Relaxed structures: Pm-3m Pd3Sn(110) on P63/mcm Hf5Si3(10-10)

2 cells of Pd3Sn(110) on 1 of Hf5Si3(10-10), with [1-10] along [0001]; the film is strained by −1.8% and −3.4% in the plane and +2.9% along its normal. The learned potential PET-MAD placed the film on the substrate, for up to three pairs of terminations. DFT then relaxed up to 6 Å on each side of the interface, with the rest of the substrate held and the rest of the film rigid, and the same atoms of each slab alone.

The interface (20 Hf, 30 Pd, 12 Si and 10 Sn atoms), relaxed in r2SCAN+rVV10:
72
Lattice="5.4561 0 0 0 7.8458 0 0 0 40.32" pbc="T T F"
Si 4.098 0.87 6.927
Si 1.359 6.978 6.923
Hf 1.365 1.866 7.007
Hf 4.088 5.982 7.004
Hf 4.093 2.942 8.577
Hf 1.364 4.902 8.577
Hf 0 0.001 9.189
Hf 2.728 0.001 9.185
Si 1.368 2.39 9.575
Si 4.094 5.456 9.573
Si 4.092 1.54 11.047
Si 1.366 6.304 11.045
Hf 0 3.922 11.442
Hf 2.728 3.924 11.44
Hf 1.364 0.991 11.986
Hf 4.092 6.855 11.986
Hf 4.092 1.981 13.701
Si 1.364 3.064 13.701
Si 4.092 4.782 13.701
Hf 1.364 5.865 13.701
Hf 1.356 0.951 15.365
Hf 4.102 6.896 15.365
Hf 0.001 3.924 15.971
Hf 2.729 3.923 15.96
Si 4.07 1.537 16.373
Si 1.391 6.31 16.373
Si 1.372 2.356 17.718
Si 4.083 5.492 17.717
Hf 0.001 0 18.232
Hf 2.729 0.002 18.316
Hf 4.107 3.022 18.723
Hf 1.351 4.827 18.723
Pd 1.506 1.845 20.073
Pd 3.95 6.003 20.073
Pd 4.31 1.172 20.468
Pd 1.146 6.676 20.469
Pd 0.002 3.926 21.236
Sn 2.729 3.924 21.525
Sn 2.729 0.003 22.164
Pd 0.001 0.004 22.502
Pd 4.083 2.236 23.241
Pd 1.367 2.256 23.156
Pd 1.375 5.617 23.241
Pd 4.092 5.595 23.153
Pd 2.73 0.004 24.756
Sn 0.002 3.927 24.878
Pd 2.73 3.927 24.898
Sn 0.002 0.004 25.028
Pd 1.366 1.965 26.283
Pd 4.094 1.965 26.283
Pd 1.366 5.888 26.283
Pd 4.094 5.888 26.283
Pd 0.002 0.004 27.735
Sn 2.73 0.004 27.735
Pd 0.002 3.927 27.735
Sn 2.73 3.927 27.735
Pd 1.369 1.967 29.173
Pd 4.096 1.965 29.176
Pd 1.369 5.89 29.173
Pd 4.096 5.888 29.176
Sn 0.002 0.004 30.608
Pd 2.73 0.006 30.61
Sn 0.002 3.927 30.608
Pd 2.73 3.928 30.61
Pd 1.371 1.967 32.073
Pd 4.09 1.967 32.072
Pd 1.371 5.89 32.073
Pd 4.09 5.89 32.072
Pd 0.003 0.005 33.428
Sn 2.73 0.006 33.428
Pd 0.003 3.928 33.428
Sn 2.73 3.929 33.428

The strained slab of Pm-3m Pd3Sn(110) alone (30 Pd and 10 Sn atoms), relaxed in r2SCAN+rVV10:
40
Lattice="5.4561 0 0 0 7.8458 0 0 0 25.92" pbc="T T F"
Pd 1.364 1.965 6.564
Pd 4.1 1.965 6.563
Pd 1.364 5.888 6.564
Pd 4.1 5.888 6.563
Sn 2.731 0.004 7.835
Sn 2.731 3.927 7.835
Pd 0.003 0.004 7.908
Pd 0.003 3.927 7.908
Pd 1.362 1.965 9.338
Pd 4.098 1.965 9.337
Pd 1.362 5.888 9.338
Pd 4.098 5.888 9.337
Sn 0.002 0.004 10.779
Pd 2.73 0.004 10.753
Sn 0.002 3.927 10.779
Pd 2.73 3.927 10.753
Pd 1.366 1.965 12.208
Pd 4.094 1.965 12.208
Pd 1.366 5.888 12.208
Pd 4.094 5.888 12.208
Pd 0.002 0.004 13.66
Sn 2.73 0.004 13.66
Pd 0.002 3.927 13.66
Sn 2.73 3.927 13.66
Pd 1.369 1.967 15.099
Pd 4.096 1.965 15.101
Pd 1.369 5.89 15.099
Pd 4.096 5.888 15.101
Sn 0.002 0.004 16.533
Pd 2.73 0.006 16.536
Sn 0.002 3.927 16.533
Pd 2.73 3.928 16.536
Pd 1.371 1.967 17.998
Pd 4.09 1.967 17.998
Pd 1.371 5.89 17.998
Pd 4.09 5.89 17.998
Pd 0.003 0.005 19.353
Sn 2.73 0.006 19.354
Pd 0.003 3.928 19.353
Sn 2.73 3.929 19.354

The interface (20 Hf, 30 Pd, 12 Si and 10 Sn atoms), relaxed in r2SCAN+rVV10:
72
Lattice="5.4561 0 0 0 7.8458 0 0 0 40.32" pbc="T T F"
Hf 4.095 2.814 7.11
Hf 1.36 5.035 7.11
Hf 0.001 0.001 7.556
Hf 2.728 7.845 7.552
Si 4.093 5.44 7.748
Si 1.369 2.407 7.753
Si 4.09 1.504 9.45
Si 1.364 6.341 9.449
Hf 2.727 3.925 9.739
Hf 5.455 3.923 9.741
Hf 1.363 1.008 10.332
Hf 4.089 6.837 10.331
Hf 4.092 1.981 12.046
Si 1.364 3.064 12.046
Si 4.092 4.782 12.046
Hf 1.364 5.865 12.046
Hf 1.364 0.991 13.762
Hf 4.092 6.855 13.762
Hf 0 3.918 14.301
Hf 2.727 3.918 14.302
Si 4.093 1.538 14.72
Si 1.363 6.303 14.709
Si 4.093 5.463 16.137
Si 1.363 2.375 16.175
Hf 0.004 7.836 16.599
Hf 2.723 7.836 16.595
Hf 1.364 4.871 17.146
Hf 4.091 2.987 17.176
Si 4.088 0.945 18.732
Hf 4.093 5.979 18.748
Si 1.367 6.834 18.816
Hf 1.363 1.928 18.851
Pd 0.023 4.019 19.903
Pd 2.688 4.029 19.903
Pd 2.726 0.056 20.485
Pd 5.455 0.058 20.477
Pd 1.355 5.819 21.622
Pd 1.359 2.164 21.687
Sn 4.085 2.233 21.663
Sn 4.085 5.9 21.933
Pd 2.704 0.12 23.227
Pd 5.453 0.123 23.22
Pd 0.004 4.003 23.244
Pd 2.708 4.005 23.244
Sn 1.354 6 24.648
Sn 1.354 2.047 24.733
Pd 4.082 2.058 24.653
Pd 4.084 5.992 24.691
Pd 2.719 0.101 26.118
Pd 5.447 0.101 26.118
Pd 2.719 4.024 26.118
Pd 5.447 4.024 26.118
Pd 1.355 2.062 27.57
Sn 4.083 2.062 27.57
Pd 1.355 5.985 27.57
Sn 4.083 5.985 27.57
Pd 2.722 0.103 29.008
Pd 5.449 0.1 29.011
Pd 2.722 4.026 29.008
Pd 5.449 4.023 29.011
Sn 1.355 2.063 30.443
Pd 4.083 2.064 30.445
Sn 1.355 5.985 30.443
Pd 4.083 5.987 30.445
Pd 2.724 0.102 31.908
Pd 5.442 0.103 31.907
Pd 2.724 4.025 31.908
Pd 5.442 4.026 31.907
Pd 1.356 2.064 33.263
Sn 4.083 2.065 33.263
Pd 1.356 5.987 33.263
Sn 4.083 5.988 33.263

The interface (20 Hf, 30 Pd, 12 Si and 10 Sn atoms), relaxed in r2SCAN+rVV10:
72
Lattice="5.4561 0 0 0 7.8458 0 0 0 40.32" pbc="T T F"
Si 4.098 0.87 6.589
Si 1.359 6.978 6.585
Hf 1.365 1.866 6.668
Hf 4.088 5.982 6.666
Hf 4.093 2.942 8.239
Hf 1.364 4.902 8.238
Hf 2.728 0.001 8.846
Hf 0 0.001 8.85
Si 1.368 2.39 9.236
Si 4.094 5.456 9.234
Si 4.092 1.54 10.708
Si 1.366 6.304 10.706
Hf 0 3.922 11.103
Hf 2.728 3.924 11.102
Hf 1.364 0.991 11.647
Hf 4.092 6.855 11.647
Hf 4.092 1.981 13.363
Si 1.364 3.064 13.363
Si 4.092 4.782 13.363
Hf 1.364 5.865 13.363
Hf 1.374 0.953 15.036
Hf 4.097 6.902 15.024
Hf 0.001 3.926 15.608
Hf 2.73 3.917 15.623
Si 4.105 1.552 16.038
Si 1.375 6.302 16.051
Si 4.105 5.456 17.332
Si 1.331 2.406 17.377
Hf 0.03 0.025 17.898
Hf 2.747 0.041 17.92
Hf 4.031 2.93 18.465
Hf 1.362 4.92 18.477
Pd 4.09 5.891 19.612
Pd 1.482 1.949 19.679
Pd 1.503 7.022 20.238
Sn 4.422 0.473 20.674
Pd 2.343 4.241 20.929
Sn 5.131 4.022 21.187
Pd 0.716 1.888 22.307
Pd 3.521 6.266 22.344
Pd 3.393 2.107 22.406
Pd 0.769 6.076 22.579
Sn 2.115 0.169 23.942
Pd 4.821 0.193 23.936
Sn 2.059 4.104 23.871
Pd 4.772 4.075 23.862
Pd 0.751 2.163 25.29
Pd 3.413 6.034 25.3
Pd 3.468 2.157 25.356
Pd 0.675 6.041 25.381
Pd 2.081 0.174 26.782
Sn 4.809 0.174 26.782
Pd 2.081 4.097 26.782
Sn 4.809 4.097 26.782
Pd 0.717 2.135 28.234
Pd 3.445 2.135 28.234
Pd 0.717 6.058 28.234
Pd 3.445 6.058 28.234
Sn 2.074 0.173 29.662
Pd 4.824 0.175 29.68
Sn 2.074 4.096 29.662
Pd 4.824 4.098 29.68
Pd 0.681 2.136 31.15
Pd 3.426 2.136 31.053
Pd 0.681 6.059 31.15
Pd 3.426 6.059 31.053
Pd 2.07 0.175 32.475
Pd 2.07 4.098 32.475
Sn 4.872 0.175 32.605
Sn 4.872 4.098 32.605
Pd 3.534 2.136 33.762
Pd 3.534 6.059 33.762

The strained slab of Pm-3m Pd3Sn(110) alone (30 Pd and 10 Sn atoms), relaxed in r2SCAN+rVV10:
40
Lattice="5.4561 0 0 0 7.8458 0 0 0 28" pbc="T T F"
Pd 3.523 2.16 7.024
Pd 3.523 6.084 7.024
Sn 4.868 0.199 8.207
Sn 4.868 4.122 8.206
Pd 2.065 0.199 8.259
Pd 2.064 4.122 8.258
Pd 0.702 2.161 9.613
Pd 0.702 6.083 9.613
Pd 3.427 2.161 9.713
Pd 3.426 6.082 9.713
Sn 2.091 0.198 11.112
Pd 4.835 0.199 11.096
Sn 2.091 4.121 11.113
Pd 4.836 4.121 11.097
Pd 0.734 2.159 12.549
Pd 0.734 6.083 12.549
Pd 3.464 2.159 12.558
Pd 3.464 6.083 12.558
Pd 2.091 0.198 13.993
Sn 4.82 0.198 13.993
Pd 2.091 4.121 13.993
Sn 4.82 4.121 13.993
Pd 0.728 2.159 15.445
Pd 3.456 2.159 15.445
Pd 0.728 6.082 15.445
Pd 3.456 6.082 15.445
Sn 2.085 0.197 16.873
Pd 4.835 0.199 16.89
Sn 2.085 4.12 16.873
Pd 4.835 4.122 16.89
Pd 3.436 2.16 18.263
Pd 3.436 6.083 18.263
Pd 0.691 2.161 18.36
Pd 0.691 6.083 18.36
Pd 2.08 0.199 19.686
Pd 2.08 4.122 19.686
Sn 4.883 0.199 19.816
Sn 4.883 4.122 19.816
Pd 3.544 2.16 20.972
Pd 3.544 6.083 20.972
